Relaxed structures: Fd-3m MgAl2O4(110) on P42/mnm CoF2(100)

1 cell of MgAl2O4(110) on 3 of CoF2(100), with [1-10] along [01-1]; the film is strained by −0.5% and −3.4% in the plane and +1.4% along its normal. The learned potential PET-MAD placed the film on the substrate, for up to three pairs of terminations. DFT then relaxed up to 6 Å on each side of the interface, with the rest of the substrate held and the rest of the film rigid, and the same atoms of each slab alone.

The interface (28 Al, 24 Co, 48 F, 14 Mg and 56 O atoms), relaxed in r2SCAN+rVV10:
170
Lattice="3.1789 4.6316 0 -6.3578 4.6316 0 0 0 53.76" pbc="T T F"
F -0.003 1.695 7.276
F -3.181 6.327 7.276
F -0.003 6.327 7.276
Co -1.591 2.273 8.232
Co -4.77 6.904 8.232
Co -1.591 6.904 8.232
F -3.179 3.332 9.108
F 0 3.332 9.108
F -3.179 7.963 9.108
F -4.769 5.594 9.728
F -1.59 5.594 9.728
F 1.589 5.594 9.728
Co -0.001 0.003 10.609
Co -3.179 4.634 10.609
Co -0.001 4.634 10.609
F -4.77 3.704 11.508
F -1.591 3.704 11.508
F 1.588 3.704 11.508
F 0 1.393 12.044
F -3.179 6.025 12.044
F 0 6.025 12.044
Co -1.589 2.316 12.95
Co 1.589 2.316 12.95
Co -1.589 6.947 12.95
F -3.179 3.226 13.86
F 0 3.226 13.86
F -3.179 7.858 13.86
F -4.768 5.542 14.355
F -1.589 5.542 14.355
F 1.589 5.542 14.355
Co 0 0 15.265
Co -3.179 4.632 15.265
Co 0 4.632 15.265
F -4.768 3.721 16.176
F -1.589 3.721 16.176
F 1.589 3.721 16.176
F 0 1.405 16.671
F -3.179 6.037 16.671
F 0 6.037 16.671
Co -1.589 2.316 17.581
Co 1.589 2.316 17.581
Co -1.589 6.947 17.581
F -3.179 3.226 18.491
F 0 3.226 18.491
F -3.179 7.858 18.491
F -4.768 5.542 18.987
F -1.589 5.542 18.987
F 1.589 5.542 18.987
Co 0 0 19.897
Co -3.179 4.632 19.897
Co 0 4.632 19.897
F -4.759 3.719 20.799
F -1.586 3.709 20.821
F 1.583 3.731 20.828
F -3.216 6.07 21.268
F 0.024 1.404 21.361
F 0.02 5.983 21.362
Co -1.601 6.925 22.192
Co -1.552 2.319 22.264
Co 1.585 2.338 22.272
F -3.157 3.171 23.099
F -3.162 7.876 23.069
F -0.006 3.295 23.267
F -1.827 5.497 23.569
F 1.698 5.494 23.676
F -4.669 5.592 23.734
Co -0.138 4.956 24.44
Co -6.207 4.55 24.525
Co -3.208 4.45 24.672
F -4.702 3.446 25.276
F -1.583 4.016 25.718
O 0.063 6.202 25.84
O 2.829 4.607 26.346
F 1.317 2.206 26.458
Al 1.404 5.598 26.673
Mg -0.962 7.33 27.38
Mg -1.069 3.93 27.638
O -4.112 4.576 27.723
Al -5.617 5.555 27.734
O -0.959 2.006 27.789
O 0.772 4.435 27.821
O -2.684 6.753 27.77
Al -4.08 7.85 27.763
O 2.942 4.524 28.958
O -4.857 6.684 28.972
Al -3.297 5.582 29.067
O -0.076 6.698 29.242
O -1.794 4.493 29.302
Al 1.443 5.612 29.259
O -1.094 2.063 30.611
Mg 0.689 2.71 30.592
Al -2.558 3.298 30.57
O -3.968 4.523 30.585
O 0.665 4.627 30.614
Al -0.962 5.62 30.575
O -2.563 6.569 30.591
Mg -2.55 8.477 30.568
O -1.814 4.499 31.863
O -0.076 6.704 31.863
Al -3.329 5.602 32.031
Al 1.44 5.602 32.03
O 2.955 4.5 32.198
O -4.845 6.705 32.198
Al 0.645 0.971 33.476
O -0.965 1.944 33.476
Al 2.235 3.287 33.476
Mg -0.984 3.862 33.476
O 0.794 4.519 33.476
O -4.104 4.63 33.476
O -2.683 6.685 33.475
Mg -0.905 7.344 33.476
O 2.955 4.499 34.754
O -4.844 6.704 34.754
Al -3.329 5.602 34.922
Al 1.44 5.602 34.922
O -1.813 4.5 35.089
O -0.077 6.705 35.089
O -1.094 2.054 36.367
Mg 0.685 2.712 36.367
Al -2.533 3.287 36.367
O -3.974 4.519 36.368
O 0.664 4.63 36.367
Al -0.945 5.603 36.367
O -2.555 6.576 36.367
Mg -2.573 8.494 36.368
O -1.814 4.499 37.645
O -0.076 6.704 37.645
Al -3.329 5.602 37.813
Al 1.44 5.602 37.813
O 2.955 4.5 37.981
O -4.845 6.705 37.98
Al 0.645 0.971 39.259
O -0.965 1.944 39.258
Al 2.235 3.287 39.258
Mg -0.984 3.862 39.259
O 0.794 4.519 39.259
O -4.104 4.63 39.258
O -2.683 6.685 39.258
Mg -0.905 7.344 39.258
O 2.955 4.499 40.536
O -4.844 6.704 40.536
Al -3.329 5.602 40.704
Al 1.44 5.602 40.705
O -1.813 4.5 40.872
O -0.077 6.705 40.872
O -1.068 2.078 42.066
O -3.963 4.532 42.132
O 0.655 4.625 42.124
Mg -2.516 8.44 42.099
Mg 0.731 2.708 42.188
Al -2.551 3.31 42.155
Al -0.956 5.595 42.172
O -2.554 6.548 42.17
Al 1.477 5.653 43.405
O -1.775 4.471 43.476
O -0.05 6.68 43.461
O 2.836 4.411 43.63
Al -3.26 5.598 43.71
O -4.846 6.705 43.868
O -0.829 1.85 44.782
Al -5.683 5.388 44.834
O -4.147 4.552 44.89
Al -4.037 7.933 44.999
O -2.689 6.753 45.055
Mg -1.254 3.687 45.223
O 0.652 4.288 45.347
Mg -0.878 7.329 45.254
Al 1.495 5.641 46.15
O 2.959 4.595 46.257
O -2.537 2.467 46.493

The strained slab of Fd-3m MgAl2O4(110) alone (28 Al, 14 Mg and 56 O atoms), relaxed in r2SCAN+rVV10:
98
Lattice="3.1789 4.6316 0 -6.3578 4.6316 0 0 0 33.6" pbc="T T F"
O -2.523 2.467 6.66
O 2.962 4.593 6.904
Al 1.507 5.646 7.013
Mg -1.246 3.69 7.934
O 0.664 4.31 7.853
Mg -0.869 7.329 7.891
O -2.676 6.754 8.11
Al -4.023 7.931 8.165
O -4.136 4.551 8.264
Al -5.671 5.384 8.323
O -0.817 1.853 8.38
O -4.836 6.704 9.293
Al -3.251 5.595 9.45
O 2.854 4.413 9.531
O -1.768 4.466 9.687
Al 1.48 5.644 9.746
O -0.045 6.681 9.7
Mg 0.732 2.703 10.975
Al -2.544 3.307 11.007
O -3.956 4.532 11.027
O 0.663 4.622 11.037
Al -0.948 5.593 10.993
O -2.546 6.548 10.992
O -1.065 2.072 11.091
Mg -2.51 8.439 11.069
O -1.807 4.498 12.296
O -0.07 6.703 12.296
Al -3.323 5.601 12.464
Al 1.446 5.601 12.464
O 2.961 4.499 12.632
O -4.839 6.704 12.631
Al 0.651 0.97 13.909
O -0.959 1.943 13.909
Al 2.241 3.286 13.909
Mg -0.977 3.861 13.91
O 0.801 4.518 13.91
O -4.098 4.629 13.909
O -2.677 6.685 13.909
Mg -0.898 7.343 13.909
O 2.961 4.498 15.187
O -4.838 6.703 15.188
Al -3.323 5.601 15.355
Al 1.446 5.601 15.355
O -1.807 4.499 15.523
O -0.07 6.704 15.523
O -1.087 2.053 16.8
Mg 0.691 2.711 16.8
Al -2.527 3.286 16.8
O -3.968 4.518 16.801
O 0.67 4.629 16.801
Al -0.938 5.602 16.801
O -2.549 6.575 16.8
Mg -2.567 8.493 16.801
O -1.807 4.498 18.079
O -0.07 6.703 18.079
Al -3.323 5.601 18.247
Al 1.446 5.601 18.246
O 2.961 4.499 18.414
O -4.839 6.704 18.414
Al 0.651 0.97 19.692
O -0.959 1.943 19.692
Al 2.241 3.286 19.692
Mg -0.977 3.861 19.692
O 0.801 4.518 19.692
O -4.098 4.629 19.692
O -2.677 6.685 19.691
Mg -0.898 7.343 19.691
O 2.961 4.498 20.97
O -4.838 6.703 20.97
Al -3.323 5.601 21.137
Al 1.446 5.601 21.138
O -1.807 4.499 21.305
O -0.07 6.704 21.305
O -1.061 2.077 22.499
Mg -2.51 8.439 22.532
Mg 0.738 2.707 22.622
Al -2.545 3.309 22.589
O -3.957 4.531 22.565
O 0.662 4.624 22.558
Al -0.95 5.594 22.605
O -2.548 6.548 22.604
Al 1.483 5.653 23.838
O -1.769 4.47 23.91
O -0.044 6.679 23.894
O 2.843 4.41 24.064
Al -3.253 5.597 24.143
O -4.839 6.704 24.302
O -0.823 1.85 25.215
O -4.141 4.551 25.323
Al -5.677 5.387 25.267
Al -4.031 7.932 25.432
O -2.683 6.752 25.489
Mg -1.248 3.686 25.657
Mg -0.872 7.329 25.688
O 0.659 4.287 25.78
Al 1.501 5.64 26.583
O 2.965 4.595 26.69
O -2.53 2.466 26.927
